Relaxed structures: Al0.875Ga0.125As0.9375Sb0.0625/GaAs on Al0.3125Ga0.6875As(001)

Each layer is strained to the substrate's lattice, and an alloy is one quasirandom cell.

Bulk Al0.875Ga0.125As0.9375Sb0.0625, strained in its (001) plane (14 Al, 15 As, 2 Ga and 1 Sb atoms), relaxed in r2SCAN+rVV10:
32
Lattice="7.9988 0 0 0 7.9988 0 0 0 11.4641" pbc="T T T"
Al 0.098 7.996 0.63
Al 3.901 7.996 0.63
Al 0.004 4 0.72
Al 3.996 4 0.72
Sb 5.999 0.006 2.15
As 2 0 2.153
As 2.001 3.999 2.151
As 5.999 3.997 2.152
Al 1.999 2.003 3.582
Al 1.999 5.995 3.58
Al 6 2.097 3.677
Ga 5.998 5.92 3.66
As 0.023 2.014 5.046
As 3.977 2.017 5.045
As 0.021 5.983 5.043
As 3.979 5.98 5.042
Al 7.998 7.997 6.449
Al 0.013 4 6.472
Al 3.987 3.999 6.477
Ga 4 7.996 6.452
As 6.002 -0.001 7.882
As 1.999 4 7.88
As 6 3.999 7.882
As 1.996 7.997 7.882
Al 2.001 2.015 9.289
Al 5.998 2 9.309
Al 2.001 5.983 9.289
Al 5.998 5.998 9.309
As 0.014 2.019 10.719
As 3.986 2.02 10.72
As 0.015 5.977 10.717
As 3.985 5.976 10.719

A superlattice of the two layers (21 Al, 46 As, 27 Ga and 2 Sb atoms), relaxed in r2SCAN:
96
Lattice="7.9988 0 0 0 7.9988 0 0 0 34.1341" pbc="T T T"
Al 0.103 7.995 0.654
Al 3.896 7.995 0.654
Al 0.006 4 0.752
Al 3.994 4 0.751
As 2 -0.001 2.179
Sb 5.999 0.008 2.165
As 2.001 3.999 2.178
As 5.999 3.997 2.176
Al 1.999 2.003 3.604
Al 1.998 5.996 3.602
Al 6 2.097 3.696
Ga 5.999 5.923 3.677
As 0.022 2.014 5.062
As 3.978 2.018 5.061
As 0.02 5.984 5.06
As 3.979 5.98 5.058
Al 0.013 4 6.484
Al 3.988 4 6.489
Ga 4 7.997 6.464
Al 7.998 7.998 6.462
As 6.002 -0.001 7.891
As 1.999 4.001 7.889
As 6 3.999 7.892
As 1.996 7.997 7.891
Al 2.001 2.015 9.294
Al 5.997 1.999 9.313
Al 2.001 5.984 9.295
Al 5.997 5.998 9.314
As 0.013 2.018 10.72
As 3.986 2.02 10.721
As 0.014 5.979 10.718
As 3.985 5.978 10.72
Al 0.097 7.997 12.093
Al 3.903 7.997 12.093
Al 0.003 4 12.178
Al 3.996 4 12.18
As 2 0 13.611
Sb 5.999 0.008 13.614
As 1.999 3.999 13.602
As 6 3.998 13.606
Al 2 2.007 15.033
Al 1.999 5.992 15.029
Al 5.999 2.106 15.134
Ga 5.999 5.916 15.117
As 0.025 2.021 16.491
As 3.974 2.021 16.491
As 0.023 5.979 16.487
As 3.976 5.979 16.487
Ga 0.023 4.001 17.925
Ga 3.976 4.001 17.925
Ga 0 7.997 17.886
Ga 3.999 7.997 17.886
As 5.999 0 19.3
As 5.999 4 19.308
As 2 7.997 19.306
As 2 4.001 19.352
Ga 2 1.991 20.733
Ga 5.999 1.998 20.718
Ga 2 6.008 20.735
Ga 5.999 6 20.719
As 4.003 1.996 22.136
As 7.995 1.996 22.136
As 4.003 6.002 22.137
As 7.995 6.002 22.137
Ga 4.002 0 23.549
Ga 7.997 0 23.549
Ga 4 3.999 23.544
Ga 7.998 3.999 23.544
As 2 0 24.957
As 5.999 0 24.957
As 2 3.999 24.957
As 5.999 3.999 24.957
Ga 2 1.999 26.369
Ga 5.999 1.997 26.365
Ga 2 5.999 26.369
Ga 5.999 6.001 26.365
As 4.003 1.995 27.777
As 7.995 1.995 27.777
As 4.003 6.002 27.778
As 7.995 6.002 27.778
Ga -0.001 -0.001 29.196
Ga 4 -0.001 29.196
Ga 4.009 3.999 29.179
Ga 7.99 3.999 29.179
As 2 -0.001 30.608
As 5.999 0 30.614
As 2 3.998 30.561
As 5.999 3.999 30.608
Ga 2 2.025 31.99
Ga 5.999 2.001 32.027
Ga 2 5.971 31.988
Ga 5.999 5.997 32.027
As 0.019 2.023 33.428
As 3.98 2.023 33.428
As 0.021 5.973 33.426
As 3.979 5.973 33.425
